Relaxed surfaces of Ti5Co (Cmcm)

Miller indices refer to the conventional cell with roughly a = 5.4 Å, b = 8.1 Å, c = 8.6 Å. A slab's termination, or an adsorbate's site, needn't be the most stable one. Unless it was free, the lattice is the bulk crystal's, which may come from another functional.

A (101) slab (10 Co and 50 Ti atoms), relaxed in r2SCAN with the first 22 atoms held:
60
Lattice="8.0911 0 0 0 10.2324 0 0 0 25.3537" pbc="T T F"
Ti 3.148 1.147 10.748
Ti 0.898 6.264 10.748
Ti 0 3.669 10.806
Ti 4.046 8.785 10.806
Ti 7.193 1.074 10.864
Ti 4.943 6.191 10.864
Ti 2.779 4.122 11.091
Ti 1.267 9.238 11.091
Co 5.193 0.387 11.959
Co 6.944 5.503 11.959
Ti 1.267 1.769 12.826
Ti 2.779 6.885 12.826
Ti 4.046 2.222 13.111
Ti 4.943 4.816 13.053
Ti 0 7.338 13.111
Ti 7.193 9.933 13.053
Ti 0.898 4.743 13.169
Ti 3.148 9.86 13.169
Ti 6.824 2.674 13.395
Ti 5.313 7.791 13.395
Co 2.898 4.056 14.263
Co 1.147 9.172 14.263
Ti 2.779 1.621 7.851
Ti 1.266 6.737 7.851
Ti 4.045 5.114 8.374
Ti 0.001 10.23 8.374
Ti 6.854 2.683 8.458
Ti 5.283 7.8 8.458
Ti 1.421 4.17 8.663
Ti 2.625 9.286 8.663
Co 4.319 2.799 8.833
Co 7.818 7.916 8.833
Ti 5.182 0.402 8.984
Ti 6.954 5.518 8.984
Co 1.106 1.661 9.523
Co 2.939 6.777 9.523
Ti 5.37 3.235 10.77
Ti 6.766 8.351 10.77
Ti 5.298 0.343 15.215
Ti 6.838 5.459 15.215
Ti 8.088 0.807 15.4
Ti 0.931 3.351 15.418
Ti 4.048 5.923 15.4
Ti 3.114 8.468 15.418
Ti 5.045 3.281 15.501
Ti 7.092 8.397 15.501
Ti 2.812 1.23 15.701
Ti 1.233 6.346 15.701
Co 6.973 2.575 16.74
Co 5.164 7.691 16.74
Ti 2.836 4.059 17.116
Ti 1.21 9.175 17.116
Ti 1.06 1.722 17.739
Ti 4.9 1.888 17.719
Ti 8.047 4.519 17.657
Ti 5.314 4.962 17.699
Ti 2.986 6.838 17.739
Ti 7.237 7.004 17.719
Ti 4.089 9.635 17.657
Ti 6.823 10.079 17.699

A (101) slab (10 Co and 50 Ti atoms), relaxed in r2SCAN:
60
Lattice="8.0911 0 0 0 10.2324 0 0 0 26.2215" pbc="T T F"
Co 1.156 4.321 8.106
Ti 7.038 3.982 8.412
Ti 3.361 4.123 8.368
Ti 5.346 6.16 8.535
Ti 8.039 6.519 8.505
Ti 4.901 9.128 8.518
Ti 1.09 9.297 8.49
Ti 6.794 0.946 8.557
Ti 4.036 1.244 8.57
Ti 1.188 1.923 9.03
Ti 2.823 6.851 9.018
Co 6.957 8.467 9.508
Co 5.186 3.182 9.564
Ti 1.274 4.666 10.459
Ti 2.81 9.75 10.541
Ti 3.162 2.497 10.825
Ti 7.122 2.609 10.779
Ti 4.08 5.082 10.833
Ti 0.926 7.637 10.762
Ti 5.037 7.735 10.755
Ti 0.024 10.221 10.82
Ti 5.294 0.43 11.029
Ti 6.847 5.575 11.021
Co 1.137 1.871 11.933
Co 2.915 6.933 11.933
Ti 6.84 8.354 12.846
Ti 5.291 3.205 12.861
Ti 0.92 6.26 13.028
Ti 3.091 1.135 13.056
Ti 0 3.669 13.111
Ti 4.046 8.785 13.111
Ti 7.171 1.078 13.194
Ti 5 6.203 13.166
Ti 2.8 4.133 13.361
Ti 1.252 9.217 13.376
Co 5.176 0.405 14.289
Co 6.955 5.467 14.289
Ti 1.244 1.763 15.201
Ti 2.797 6.908 15.192
Ti 4.011 2.256 15.389
Ti 0.969 4.729 15.443
Ti 4.929 4.841 15.397
Ti 8.067 7.349 15.402
Ti 3.054 9.836 15.466
Ti 7.165 9.933 15.46
Ti 5.281 7.82 15.681
Ti 6.817 2.672 15.762
Co 2.905 4.156 16.658
Co 1.134 9.104 16.713
Ti 5.268 0.487 17.203
Ti 6.903 5.415 17.192
Ti 0.053 0.819 17.717
Ti 2.745 1.178 17.687
Ti 4.055 6.094 17.652
Ti 1.297 6.392 17.665
Ti 7.001 8.274 17.732
Ti 3.19 8.443 17.704
Ti 1.053 3.356 17.809
Ti 4.73 3.215 17.853
Co 6.935 3.017 18.116

A (001) slab (4 Co and 20 Ti atoms), relaxed in r2SCAN with the first 12 atoms held:
24
Lattice="4.8755 0 0 -1.8382 4.5157 0 0 0 30.3986" pbc="T T F"
Ti 0.053 1.687 11.683
Ti 1.495 3.831 11.683
Co -0.886 3.875 11.683
Ti 2.57 1.551 13.314
Ti 0 0 13.849
Ti 0.467 2.965 14.383
Co 3.924 0.64 16.015
Ti 1.543 0.685 16.015
Ti 2.985 2.829 16.015
Ti 0.467 2.965 17.647
Ti 0 0 18.181
Ti 2.57 1.551 18.716
Ti 1.442 0.712 7.353
Ti 2.921 2.912 7.353
Co 3.827 0.705 7.648
Ti 0.441 2.983 8.979
Ti -1.793 4.485 9.547
Ti 2.569 1.551 9.978
Ti 0.006 1.686 20.344
Ti 1.478 3.874 20.344
Co -0.899 3.884 20.383
Ti 2.525 1.581 21.828
Ti -1.691 4.417 22.5
Ti 0.502 2.942 22.8

A (010) slab (6 Co and 30 Ti atoms), relaxed in r2SCAN:
36
Lattice="5.4422 0 0 0 8.6652 0 0 0 25.3251" pbc="T T F"
Ti 0 0.717 7.503
Ti 0 3.615 7.503
Co 2.721 2.166 7.573
Ti 1.216 6.499 7.77
Ti 4.226 6.499 7.77
Ti 2.721 0.03 8.656
Ti 2.721 4.302 8.656
Ti 1.307 2.166 9.585
Ti 4.135 2.166 9.585
Co 2.721 6.499 9.62
Ti 0 4.869 9.816
Ti 0 8.129 9.816
Ti 2.721 0.528 11.425
Ti 2.721 3.805 11.425
Co 0 2.166 11.578
Ti 1.426 6.499 11.715
Ti 4.017 6.499 11.715
Ti 0 0 12.663
Ti 0 4.333 12.663
Ti 1.426 2.166 13.61
Ti 4.017 2.166 13.61
Co 0 6.499 13.747
Ti 2.721 4.86 13.9
Ti 2.721 8.137 13.9
Ti 0 0.536 15.509
Ti 0 3.796 15.509
Co 2.721 2.166 15.705
Ti 1.307 6.499 15.74
Ti 4.135 6.499 15.74
Ti 2.721 4.363 16.669
Ti 2.721 8.635 16.669
Ti 1.216 2.166 17.555
Ti 4.226 2.166 17.555
Ti 0 5.05 17.822
Co 2.721 6.499 17.752
Ti 0 7.948 17.822

A (110) slab (6 Co and 30 Ti atoms), relaxed in r2SCAN with the first 12 atoms held:
36
Lattice="4.8755 0 0 0 8.6652 0 0 0 27.3811" pbc="T T F"
Co 0.952 2.166 11.91
Ti 3.333 2.166 11.866
Ti 0 0 12.55
Ti 0 4.333 12.55
Ti 1.543 6.499 13.235
Co 3.924 6.499 13.191
Ti 2.57 0.535 14.101
Ti 2.57 3.798 14.101
Ti 0.053 2.166 14.237
Ti 2.985 6.499 15.379
Ti 0.467 4.867 15.515
Ti 0.467 8.131 15.515
Ti 0.617 2.166 7.387
Co 3.353 2.166 7.881
Ti 4.673 6.499 8.09
Ti 2.36 4.538 8.242
Ti 2.36 8.459 8.242
Co 1.559 6.499 9.415
Ti 4.719 0.522 9.612
Ti 4.719 3.811 9.612
Ti 2.056 2.166 9.665
Ti 4.486 6.499 10.771
Ti 2.308 4.782 11.07
Ti 2.308 8.216 11.07
Ti 1.438 2.166 16.47
Co 3.958 2.166 16.507
Ti 3.014 4.334 17.078
Ti 3.014 8.664 17.078
Ti 4.645 6.499 17.672
Co 2.116 6.499 17.768
Ti 0.666 0.414 18.518
Ti 0.666 3.918 18.518
Ti 3.182 2.166 18.776
Ti 3.571 5.069 19.804
Ti 3.571 7.929 19.804
Ti 1.217 6.499 19.88

A (201) slab (10 Co and 50 Ti atoms), relaxed in r2SCAN with the first 24 atoms held:
60
Lattice="8.0911 0 0 4.0455 9.0824 0 0 0 27.2569" pbc="T T F"
Ti 7.193 2.495 11.244
Co 10.989 7.016 11.309
Ti 3.148 2.454 11.375
Ti 6.824 8.572 11.798
Ti 0 0 11.958
Ti 5.313 0.51 12.119
Ti 8.989 6.629 12.542
Co 1.147 2.067 12.608
Ti 4.943 6.587 12.673
Ti 5.313 3.624 13.096
Ti 8.091 4.134 13.257
Ti 2.779 4.644 13.417
Ti 3.148 1.68 13.84
Co 6.944 6.2 13.906
Ti 7.193 1.639 13.971
Ti 10.87 7.757 14.394
Ti 8.091 8.267 14.555
Ti 5.313 8.777 14.715
Ti 4.943 5.813 15.138
Co 5.193 1.252 15.204
Ti 8.989 5.772 15.269
Ti 1.267 2.808 15.692
Ti 4.046 3.318 15.853
Ti 6.824 3.828 16.013
Ti 9.071 8.095 7.471
Ti 4.92 8.244 7.53
Ti 6.109 2.368 7.782
Ti 8.392 5.335 8.109
Ti 5.556 5.315 8.308
Ti 2.938 6.39 8.491
Ti 3.094 3.426 8.647
Co 6.987 7.613 8.631
Co 7.726 3.358 9.113
Ti 6.831 0.181 9.318
Ti 3.977 0.739 9.33
Ti 1.192 1.356 9.595
Co 5.234 2.918 9.764
Ti 8.931 7.323 10.039
Ti 5.069 7.502 9.971
Ti 9.431 4.418 10.589
Ti 4.067 4.952 10.672
Ti 6.868 5.367 10.838
Co 2.934 5.405 16.444
Ti 7.275 0.953 16.507
Ti 3.048 0.787 16.598
Ti 6.816 7.067 16.999
Ti 3.912 7.511 17.107
Ti 9.342 8.021 17.239
Ti 9.255 4.965 17.845
Co 1.165 0.463 17.978
Ti 5.28 2.02 18.003
Ti 4.657 4.942 18.088
Co 6.953 4.923 18.156
Ti 2.722 2.828 18.378
Ti 7.992 2.68 18.506
Ti 7.575 9.068 19.11
Ti 6.92 0.004 19.17
Ti 10.807 6.463 19.374
Ti 5.292 7.489 19.368
Ti 7.923 6.502 19.566

A (111) slab (6 Co and 30 Ti atoms), relaxed in r2SCAN with the first 12 atoms held:
36
Lattice="4.8755 0 0 1.8382 9.7713 0 0 0 26.0803" pbc="T T F"
Ti 1.786 8.63 11.355
Ti 4.408 1.844 11.469
Ti 1.838 5.929 11.849
Ti 2.306 0.243 12.229
Ti 1.891 3.228 12.344
Ti 4.408 4.738 12.977
Co 5.762 7.554 13.418
Ti 3.381 7.534 13.458
Ti 0 0 13.852
Ti 3.333 2.238 14.246
Co 0.952 2.217 14.285
Ti 2.306 5.033 14.726
Ti 1.603 1.102 7.451
Ti 1.532 3.854 7.788
Ti 3.619 7.888 7.963
Ti 4.154 2.459 8.431
Ti 3.732 5.359 8.398
Ti 1.434 6.755 9.123
Ti 5.432 9.605 9.098
Co 2.881 9.564 9.335
Ti 1.865 1.975 9.919
Co 2.794 4.316 10.245
Ti 5.156 4.325 10.309
Ti 4.16 7.145 10.68
Ti 4.867 6.61 15.435
Ti 4.346 9.523 15.572
Ti 4.907 3.877 15.747
Ti 2.245 7.962 16.26
Ti 4.892 1.19 16.382
Ti 2.389 2.7 16.916
Co 3.976 5.349 17.324
Ti 1.628 5.444 17.509
Co 3.353 0.5 17.877
Ti 4.719 7.756 17.854
Ti 1.247 0.14 18.357
Ti 4.689 3.261 18.36

A (112) slab (16 Co and 80 Ti atoms), relaxed in r2SCAN:
96
Lattice="9.751 0 0 3.6764 12.5161 0 0 0 27.2054" pbc="T T F"
Ti 11.312 6.785 7.496
Ti 9.577 0.13 7.555
Ti 1.826 3.501 7.752
Ti 7.508 3.648 7.859
Ti 10.206 10.216 8.325
Ti 8.506 7.59 8.393
Ti 3.639 8.16 8.364
Ti 5.313 10.593 8.531
Co 12.477 10.627 8.65
Co 7.641 10.007 8.652
Ti 2.233 0.936 8.93
Co 2.67 5.424 8.94
Ti 7.309 0.639 9.06
Ti 4.372 2.611 9.105
Ti 9.828 5.126 9.135
Ti 5.209 5.365 9.116
Ti 9.462 2.34 9.269
Co 7.528 5.349 9.39
Ti 10.987 8.018 9.842
Ti 6.151 8.077 9.947
Ti 8.47 12.152 9.869
Ti 3.778 12.246 10.183
Ti 6.653 3.193 10.373
Ti 2.005 3.6 10.395
Ti 8.646 9.505 10.564
Ti 3.795 9.56 10.604
Ti 3.624 6.695 10.765
Ti 8.619 6.768 11
Ti 10.884 11.029 11.103
Ti 6.084 11.014 11.193
Co 5.777 1.184 11.509
Ti 3.417 1.315 11.512
Co 0.911 1.41 11.58
Ti 8.272 1.252 11.661
Ti 4.194 4.017 11.876
Ti 9.015 4.011 11.94
Ti 6.19 5.783 12.049
Ti 11.078 5.779 12.237
Co 4.665 8.468 12.49
Ti 11.869 8.5 12.484
Co 9.509 8.432 12.569
Ti 7.056 8.519 12.614
Ti 8.115 11.332 12.9
Ti 12.965 11.261 12.948
Ti 1.792 2.994 13.142
Ti 6.649 2.968 13.145
Ti 3.759 6.574 13.513
Ti 6.699 0.248 13.63
Ti 1.853 0.27 13.576
Ti 8.47 6.46 13.692
Ti 10.436 10.04 14.064
Ti 5.579 10.066 14.06
Ti 4.114 1.702 14.306
Ti 9.014 1.773 14.257
Ti 5.172 4.515 14.592
Co 2.72 4.602 14.636
Ti 10.11 4.534 14.721
Co 7.563 4.566 14.715
Ti 10.901 7.255 14.969
Ti 6.038 7.251 15.157
Ti 3.213 9.023 15.265
Ti 8.034 9.017 15.329
Ti 3.956 11.782 15.544
Co 11.318 11.624 15.625
Ti 8.811 11.719 15.693
Co 6.451 11.85 15.697
Ti 6.144 2.02 16.013
Ti 1.345 2.005 16.102
Ti 3.609 6.266 16.205
Ti 8.604 6.339 16.44
Ti 3.583 3.529 16.641
Ti 8.434 3.474 16.601
Ti 10.224 9.434 16.811
Ti 5.575 9.841 16.833
Ti 8.451 0.788 17.023
Ti 3.758 0.882 17.336
Ti 6.077 4.957 17.258
Ti 10.993 5.016 17.363
Co 4.701 7.685 17.815
Ti 12.517 10.694 17.936
Ti 7.02 7.669 18.089
Ti 2.4 7.908 18.07
Ti 7.856 10.423 18.1
Ti 4.919 12.395 18.145
Co 9.558 7.61 18.265
Ti 9.995 12.098 18.275
Co 9.503 2.407 18.556
Co 4.587 3.027 18.553
Ti 6.915 2.441 18.675
Ti 8.589 4.874 18.841
Ti 3.723 5.444 18.812
Ti 2.022 2.818 18.881
Ti 4.72 9.386 19.346
Ti 10.402 9.533 19.453
Ti 8.726 0.388 19.65
Ti 10.667 6.248 19.709

A (113) slab (10 Co and 50 Ti atoms), relaxed in r2SCAN with the first 24 atoms held:
60
Lattice="4.8755 0 0 0.6391 16.0814 0 0 0 26.3354" pbc="T T F"
Ti 1.106 11.537 10.915
Co 4.563 14.375 11.037
Ti 2.182 14.337 11.061
Ti 2.306 1.018 11.231
Ti 3.676 9.943 11.3
Ti 4.408 2.786 11.37
Ti 0.296 5.548 11.54
Co 2.79 5.511 11.564
Ti 1.371 8.348 11.686
Ti 3.624 12.531 12.216
Ti 0 0 12.517
Ti 1.891 3.55 12.818
Ti 4.144 7.733 13.348
Ti 5.219 10.533 13.494
Co 2.724 10.571 13.47
Ti 1.838 6.139 13.734
Ti 1.106 13.296 13.664
Ti 3.209 15.063 13.803
Co 0.952 1.707 13.997
Ti 3.333 1.744 13.973
Ti 4.408 4.544 14.119
Ti 1.786 8.727 14.65
Ti 3.676 12.277 14.95
Ti 0.692 15.828 15.251
Ti 1.645 4.146 7.473
Ti 4.055 7.43 7.721
Ti 0.498 11.148 8.099
Ti 3.653 2.248 8.5
Ti 2.899 15.745 8.64
Co 1.221 1.968 8.683
Ti 4.097 4.906 8.939
Ti 2.195 9.261 9.031
Ti 5.345 13.661 8.974
Ti 1.497 6.489 9.055
Co 4.672 9.279 9.176
Ti 3.175 12.098 9.41
Ti 4.763 0.268 9.889
Ti 1.839 3.719 10.049
Ti 3.704 7.358 10.407
Ti 2.248 3.955 15.841
Ti 3.482 6.655 15.888
Co 0.897 6.651 16.033
Ti 4.958 2.395 16.127
Ti 4.156 9.493 16.119
Ti 1.227 11.345 16.219
Ti 2.496 0.79 16.439
Co 4.732 14.015 16.525
Ti 2.382 14.088 16.47
Ti 1.814 8.556 17.276
Ti 4.311 4.551 17.573
Ti 3.363 11.752 17.741
Ti 1.901 5.782 17.984
Ti 1.009 16.075 17.997
Co 3.757 1.991 18.084
Ti 1.671 2.773 18.406
Ti 4.3 7.546 18.422
Ti 0.735 13.282 18.478
Co 3.211 9.617 18.78
Ti 3.466 15.326 18.75
Ti 0.508 10.27 18.852

A (130) slab (10 Co and 50 Ti atoms), relaxed in r2SCAN:
60
Lattice="8.6652 0 0 0 9.1107 0 0 0 26.4222" pbc="T T F"
Ti 2.166 4.083 7.47
Co 2.166 7.685 7.661
Ti 6.499 7.231 8.253
Ti 4.672 2.875 8.408
Ti 8.326 2.875 8.408
Ti 4.37 9.013 8.374
Ti 8.628 9.013 8.374
Ti 2.166 1.586 8.514
Ti 0.65 6.001 8.64
Ti 3.682 6.001 8.64
Co 6.499 0.24 9.28
Ti 6.499 5.077 9.427
Co 2.166 3.622 9.679
Ti 2.166 8.225 9.874
Ti 6.499 2.407 10.356
Ti 4.909 7.192 10.682
Ti 8.088 7.192 10.682
Ti 0.506 1.229 10.762
Ti 3.826 1.229 10.762
Ti 4.339 4.139 10.818
Ti 8.659 4.139 10.818
Ti 2.166 5.843 11.102
Ti 6.499 0.219 11.753
Co 6.499 4.764 11.753
Co 2.166 7.921 12.243
Ti 2.166 3.39 12.342
Ti 4.855 2.36 13.093
Ti 8.143 2.36 13.093
Ti 6.499 6.812 13.081
Ti 0 8.469 13.211
Ti 4.333 8.469 13.211
Ti 2.166 1.015 13.341
Ti 0.522 5.467 13.329
Ti 3.811 5.467 13.329
Ti 6.499 4.437 14.08
Co 6.499 9.017 14.179
Co 2.166 3.063 14.669
Ti 2.166 7.608 14.669
Ti 6.499 1.984 15.32
Ti 0.006 3.689 15.604
Ti 4.326 3.689 15.604
Ti 0.577 0.636 15.74
Ti 3.756 0.636 15.74
Ti 4.839 6.598 15.66
Ti 8.159 6.598 15.66
Ti 2.166 5.42 16.066
Ti 6.499 8.713 16.548
Co 6.499 4.206 16.743
Ti 2.166 2.75 16.995
Co 2.166 7.587 17.142
Ti 4.983 1.826 17.783
Ti 8.015 1.826 17.783
Ti 6.499 6.241 17.908
Ti 0.339 4.953 18.014
Ti 3.993 4.953 18.014
Ti 0.037 7.925 18.048
Ti 4.295 7.925 18.048
Ti 2.166 0.596 18.169
Co 6.499 0.143 18.762
Ti 6.499 3.744 18.952

A (023) slab (10 Co and 50 Ti atoms), relaxed in r2SCAN with the first 17 atoms held:
60
Lattice="5.4422 0 0 -2.7211 14.9125 0 0 0 26.3747" pbc="T T F"
Ti 0 1.951 11.098
Co 2.721 5.485 11.894
Ti 0 9.103 11.973
Co 2.721 12.72 12.051
Ti 2.721 1.342 12.847
Ti 0 0 13.148
Ti 1.292 3.821 13.082
Ti 4.15 3.821 13.082
Ti 2.721 8.382 13.144
Ti 0 6.531 13.152
Ti -1.429 11.092 13.214
Ti 1.429 11.092 13.214
Ti 0 13.571 13.449
Co 0 2.192 14.244
Ti 2.721 5.81 14.323
Co 0 9.428 14.402
Ti 2.721 12.962 15.197
Ti 0 7.277 7.947
Ti -1.373 10.511 8.392
Ti 1.373 10.511 8.392
Ti 1.216 2.805 8.559
Ti 4.226 2.805 8.559
Ti 2.721 8.159 8.557
Ti 0 13.563 8.648
Ti 0 0.287 8.651
Co 0 5.256 8.708
Ti 2.721 5.459 8.763
Co 2.721 1.119 9.562
Co 0 8.993 9.555
Ti 2.721 12.469 9.704
Ti 1.364 7.022 10.624
Ti 4.078 7.022 10.624
Ti 2.721 3.319 10.713
Ti 0 11.737 10.688
Ti 0 4.568 10.759
Ti 2.721 9.88 10.762
Ti -1.306 14.476 10.868
Ti 1.306 14.476 10.868
Ti 1.42 0.439 15.455
Ti 4.022 0.439 15.455
Ti 0 5.073 15.533
Ti 2.721 10.324 15.519
Ti 0 11.543 15.549
Ti 2.721 3.214 15.599
Ti -1.36 7.901 15.686
Ti 1.36 7.901 15.686
Ti 0 2.515 16.569
Co 2.721 5.973 16.737
Co 0 13.7 16.681
Ti 0 9.454 17.57
Co 2.721 9.699 17.626
Ti 2.721 1.613 17.657
Ti 2.721 14.592 17.717
Ti 0 6.799 17.76
Ti -1.439 11.995 17.819
Ti 1.439 11.995 17.819
Ti 1.358 4.48 17.91
Ti 4.084 4.48 17.91
Ti 2.721 7.68 18.38
Ti 0 14.18 18.843

A (100) slab (8 Co and 40 Ti atoms), relaxed in r2SCAN:
48
Lattice="8.0911 0 0 0 8.6652 0 0 0 25.4474" pbc="T T F"
Ti 3.034 2.166 7.384
Ti 5.057 6.499 7.384
Ti 0 0 8.448
Ti 0 4.333 8.448
Co 1.301 2.166 8.775
Co 6.79 6.499 8.775
Ti 5.317 0.393 8.888
Ti 5.317 3.94 8.888
Ti 2.774 4.725 8.888
Ti 2.774 8.272 8.888
Ti 3.309 2.166 9.962
Ti 7.241 2.166 9.984
Ti 0.85 6.499 9.984
Ti 4.782 6.499 9.962
Ti 1.267 0.53 11.279
Ti 1.267 3.802 11.279
Ti 6.824 4.863 11.279
Ti 6.824 8.135 11.279
Co 5.262 2.166 11.384
Co 2.829 6.499 11.384
Ti 4.046 0 11.463
Ti 4.046 4.333 11.463
Ti 7.24 2.166 12.59
Ti 0.851 6.499 12.59
Ti 3.195 2.166 12.857
Ti 4.897 6.499 12.857
Ti 0 0 13.985
Ti 0 4.333 13.985
Co 1.216 2.166 14.063
Co 6.875 6.499 14.063
Ti 5.313 0.53 14.168
Ti 5.313 3.802 14.168
Ti 2.778 4.863 14.168
Ti 2.778 8.135 14.168
Ti 3.196 2.166 15.463
Ti 7.355 2.166 15.485
Ti 0.736 6.499 15.485
Ti 4.895 6.499 15.463
Ti 1.271 0.393 16.559
Ti 1.271 3.94 16.559
Ti 6.82 4.725 16.559
Ti 6.82 8.272 16.559
Co 5.347 2.166 16.672
Co 2.744 6.499 16.672
Ti 4.046 0 16.999
Ti 4.046 4.333 16.999
Ti 7.08 2.166 18.064
Ti 1.011 6.499 18.064
